Relaxed structures: C2/c Ta2O5(110) on R-3m RbLaO2(0001)

2 cells of Ta2O5(110) on 6 of RbLaO2(0001), with [1-12] along [1-210]; the film is strained by +2.1% and −3.8% in the plane and +0.6% along its normal. The learned potential PET-MAD placed the film on the substrate, for up to three pairs of terminations. DFT then relaxed up to 6 Å on each side of the interface, with the rest of the substrate held and the rest of the film rigid, and the same atoms of each slab alone.

The interface (18 La, 116 O, 18 Rb and 32 Ta atoms), relaxed in r2SCAN+rVV10:
184
Lattice="-7.4447 0 0 -1.8612 -9.671 0 0 0 51.84" pbc="T T F"
Rb -7.641 -6.561 6.639
Rb -2.057 -3.338 6.639
Rb -3.918 -0.114 6.639
O -5.701 -7.588 8.408
O -7.562 -4.365 8.408
O -1.978 -1.141 8.408
O -1.809 -7.491 8.599
O -3.67 -4.267 8.599
O -5.531 -1.044 8.599
La -3.725 -8.594 9.533
La -5.586 -5.37 9.533
La -7.447 -2.147 9.533
La -7.464 -8.604 9.766
La -1.881 -5.38 9.766
La -3.742 -2.157 9.766
O -3.789 -6.487 10.826
O -5.65 -3.263 10.826
O -0.067 -0.04 10.826
O -5.544 -9.647 10.908
O -7.405 -6.423 10.908
O -1.821 -3.199 10.908
Rb -5.583 -7.522 12.879
Rb -1.861 -7.522 12.879
Rb -7.445 -4.298 12.879
Rb -3.722 -4.298 12.879
Rb -5.583 -1.075 12.879
Rb -1.861 -1.075 12.879
O -7.445 -8.596 14.933
O -3.722 -8.596 14.933
O -5.583 -5.373 14.933
O -1.861 -5.373 14.933
O -7.445 -2.149 14.933
O -3.722 -2.149 14.933
La -7.445 -6.447 16.124
La -3.722 -6.447 16.124
La -5.583 -3.224 16.124
La -1.861 -3.224 16.124
La -3.722 0 16.124
La 0 0 16.124
O -5.583 -7.522 17.316
O -1.861 -7.522 17.316
O -7.445 -4.298 17.316
O -3.722 -4.298 17.316
O -5.583 -1.075 17.316
O -1.861 -1.075 17.316
Rb -7.445 -8.596 19.369
Rb -3.722 -8.596 19.369
Rb -5.583 -5.373 19.369
Rb -1.861 -5.373 19.369
Rb -7.445 -2.149 19.369
Rb -3.722 -2.149 19.369
O -9.264 -9.629 21.433
O -7.478 -6.478 21.372
O -5.524 -3.205 21.441
O -1.911 -3.247 21.369
O -3.758 -0.004 21.379
O -3.693 -6.423 21.461
La -7.438 -4.293 22.477
La -1.862 -1.067 22.524
La -5.582 -7.521 22.557
La -1.893 -7.54 22.68
La -5.586 -1.079 22.734
La -3.742 -4.295 22.762
O -7.496 -2.185 23.635
O -3.782 -8.635 23.717
O -7.364 -8.573 23.825
O -5.689 -5.406 23.756
O -1.797 -5.299 23.781
O -3.609 -2.084 23.851
Rb -7.563 -6.454 25.531
Rb -1.521 -3.153 25.601
Rb -5.418 -9.571 25.758
O -8.081 -8.332 27.744
O -3.444 -3.465 27.755
O -6.232 -5.911 27.913
O -1.568 -1.058 27.864
Ta -4.659 -4.899 28.28
Ta -7.446 -0.062 28.313
O -5.281 -8.244 28.799
O -8.079 -3.394 28.788
O -3.602 -6.223 28.876
O -6.383 -1.398 28.876
Ta -7.051 -7.342 29.09
Ta -2.402 -2.489 29.08
O -2.563 -8.737 29.679
O -5.358 -3.913 29.657
O -8.368 -6.29 29.905
O -3.711 -1.44 29.901
Ta -4.122 -7.752 30.216
Ta -6.909 -2.924 30.203
O -7.252 -8.854 30.384
O -2.589 -3.999 30.383
O -5.783 -6.603 30.679
O -1.12 -1.748 30.666
O -4.61 -9.196 31.391
Ta -1.815 -5.332 31.431
O -7.401 -4.362 31.384
Ta -4.607 -0.505 31.44
O -3.178 -6.609 31.511
O -5.964 -1.787 31.507
O -1.973 -9.222 32.364
Ta -6.105 -5.749 32.443
O -4.768 -4.385 32.364
Ta -1.45 -0.913 32.44
O -7.945 -6.677 32.537
O -3.289 -1.843 32.535
O -6.732 -9.214 33.201
O -2.079 -4.379 33.201
O -5.303 -7.037 33.459
O -0.65 -2.202 33.459
Ta -8.56 -8.183 33.695
Ta -3.907 -3.347 33.695
O -4.072 -9.572 33.955
O -6.864 -4.736 33.955
O -2.461 -7.205 34.452
O -5.253 -2.369 34.452
Ta -5.415 -8.592 34.715
Ta -0.762 -3.757 34.715
O -4.02 -4.904 34.952
O -6.812 -0.068 34.952
O -7.244 -7.561 35.208
O -2.591 -2.726 35.208
O -1.389 -5.262 35.863
O -4.181 -0.426 35.863
Ta -3.233 -6.188 36
Ta -6.025 -1.352 36
O -4.572 -7.549 36.066
O -7.363 -2.714 36.066
Ta -7.53 -6.663 36.944
O -6.193 -5.301 36.874
Ta -2.877 -1.828 36.944
O -1.54 -0.465 36.874
O -1.93 -7.59 37.08
O -4.722 -2.754 37.08
O -3.521 -5.289 37.734
O -6.312 -0.454 37.734
O -6.745 -7.947 37.992
O -2.092 -3.112 37.992
Ta -2.557 -9.093 38.227
Ta -5.349 -4.258 38.227
O -8.305 -5.647 38.488
O -3.652 -0.811 38.488
O -3.902 -8.115 38.984
O -6.694 -3.279 38.984
Ta -6.857 -9.503 39.247
Ta -2.204 -4.667 39.247
O -5.462 -5.814 39.485
O -0.809 -0.979 39.485
O -8.686 -8.472 39.74
O -4.033 -3.636 39.74
O -2.817 -6.176 40.414
O -5.609 -1.341 40.414
Ta -4.651 -7.098 40.491
Ta -7.443 -2.263 40.491
O -5.99 -8.46 40.557
O -1.337 -3.625 40.557
O -7.604 -6.26 41.406
O -2.951 -1.425 41.406
O -3.354 -8.507 41.53
Ta -1.509 -7.54 41.537
O -6.146 -3.671 41.53
Ta -4.301 -2.704 41.537
O -5 -6.286 42.273
O -0.348 -1.451 42.273
O -8.17 -8.859 42.601
O -3.517 -4.024 42.601
Ta -6.656 -5.111 42.698
Ta -2.003 -0.276 42.698
O -5.446 -8.96 43.145
O -2.442 -6.592 43.061
O -0.793 -4.125 43.145
O -5.234 -1.757 43.061
Ta -3.752 -5.556 43.907
Ta -6.544 -0.721 43.907
O -7.248 -6.604 44.012
O -2.595 -1.769 44.012
O -2.71 -9.478 44.115
O -5.502 -4.643 44.115
Ta -6.18 -7.975 44.491
Ta -1.527 -3.139 44.491
O -4.641 -7.019 45.032
O -7.433 -2.183 45.032
O -7.306 -9.372 45.188
O -2.654 -4.536 45.188

The strained slab of C2/c Ta2O5(110) alone (80 O and 32 Ta atoms), relaxed in r2SCAN+rVV10:
112
Lattice="-7.4447 0 0 -1.8612 -9.671 0 0 0 30.72" pbc="T T F"
O -8.147 -8.325 6.641
O -3.494 -3.49 6.641
O -6.162 -5.854 6.801
O -1.509 -1.019 6.801
Ta -4.621 -4.891 7.34
Ta -7.413 -0.055 7.34
O -5.292 -8.226 7.707
O -8.084 -3.39 7.707
O -3.559 -6.267 7.817
O -6.351 -1.431 7.817
Ta -7.047 -7.308 7.91
Ta -2.394 -2.473 7.91
O -2.565 -8.746 8.693
O -5.357 -3.91 8.693
O -8.356 -6.288 8.784
O -3.703 -1.452 8.784
Ta -4.147 -7.754 9.135
Ta -6.939 -2.918 9.135
O -7.276 -8.855 9.221
O -2.623 -4.02 9.22
O -5.803 -6.583 9.556
O -1.15 -1.748 9.556
O -4.653 -9.197 10.303
Ta -1.842 -5.333 10.304
O -7.445 -4.362 10.303
Ta -4.634 -0.498 10.304
O -3.205 -6.603 10.43
O -5.997 -1.767 10.43
O -2.014 -9.239 11.267
Ta -6.147 -5.764 11.338
O -4.806 -4.404 11.267
Ta -1.494 -0.929 11.338
O -7.979 -6.692 11.417
O -3.327 -1.856 11.417
O -6.767 -9.228 12.091
O -2.115 -4.392 12.091
O -5.339 -7.051 12.348
O -0.686 -2.215 12.348
Ta -8.596 -8.197 12.584
Ta -3.943 -3.361 12.584
O -4.107 -9.585 12.845
O -6.899 -4.75 12.845
O -2.497 -7.218 13.341
O -5.288 -2.383 13.341
Ta -5.451 -8.606 13.604
Ta -0.798 -3.771 13.604
O -4.056 -4.917 13.842
O -6.848 -0.082 13.842
O -7.28 -7.575 14.098
O -2.627 -2.74 14.098
O -1.425 -5.276 14.753
O -4.217 -0.44 14.753
Ta -3.269 -6.201 14.889
Ta -6.06 -1.366 14.889
O -4.607 -7.563 14.955
O -7.399 -2.727 14.955
Ta -7.566 -6.677 15.833
O -6.229 -5.314 15.764
Ta -2.913 -1.841 15.833
O -1.576 -0.479 15.764
O -1.966 -7.604 15.969
O -4.757 -2.768 15.969
O -3.556 -5.303 16.623
O -6.348 -0.467 16.623
O -6.781 -7.961 16.881
O -2.128 -3.126 16.881
Ta -2.593 -9.107 17.116
Ta -5.385 -4.271 17.116
O -8.341 -5.66 17.377
O -3.688 -0.825 17.377
O -3.938 -8.128 17.874
O -6.73 -3.293 17.874
Ta -6.893 -9.516 18.137
Ta -2.24 -4.681 18.137
O -5.498 -5.828 18.374
O -0.845 -0.992 18.374
O -8.721 -8.485 18.63
O -4.069 -3.65 18.63
O -2.853 -6.19 19.304
O -5.644 -1.354 19.304
O -6.026 -8.474 19.447
Ta -4.687 -7.112 19.38
O -1.373 -3.639 19.447
Ta -7.479 -2.276 19.38
O -7.639 -6.274 20.295
O -2.986 -1.438 20.295
O -3.39 -8.521 20.419
Ta -1.545 -7.553 20.427
O -6.181 -3.685 20.419
Ta -4.337 -2.718 20.427
O -5.036 -6.3 21.162
O -0.383 -1.464 21.162
O -8.206 -8.873 21.49
O -3.553 -4.037 21.49
Ta -6.691 -5.125 21.587
Ta -2.038 -0.289 21.587
O -5.482 -8.974 22.034
O -2.478 -6.606 21.95
O -0.829 -4.138 22.034
O -5.27 -1.77 21.95
Ta -3.788 -5.57 22.797
Ta -6.58 -0.735 22.797
O -7.284 -6.618 22.901
O -2.631 -1.782 22.901
O -2.746 -9.492 23.005
O -5.538 -4.656 23.005
Ta -6.216 -7.988 23.381
Ta -1.563 -3.153 23.381
O -4.676 -7.032 23.921
O -7.468 -2.197 23.921
O -7.342 -9.385 24.078
O -2.689 -4.55 24.078
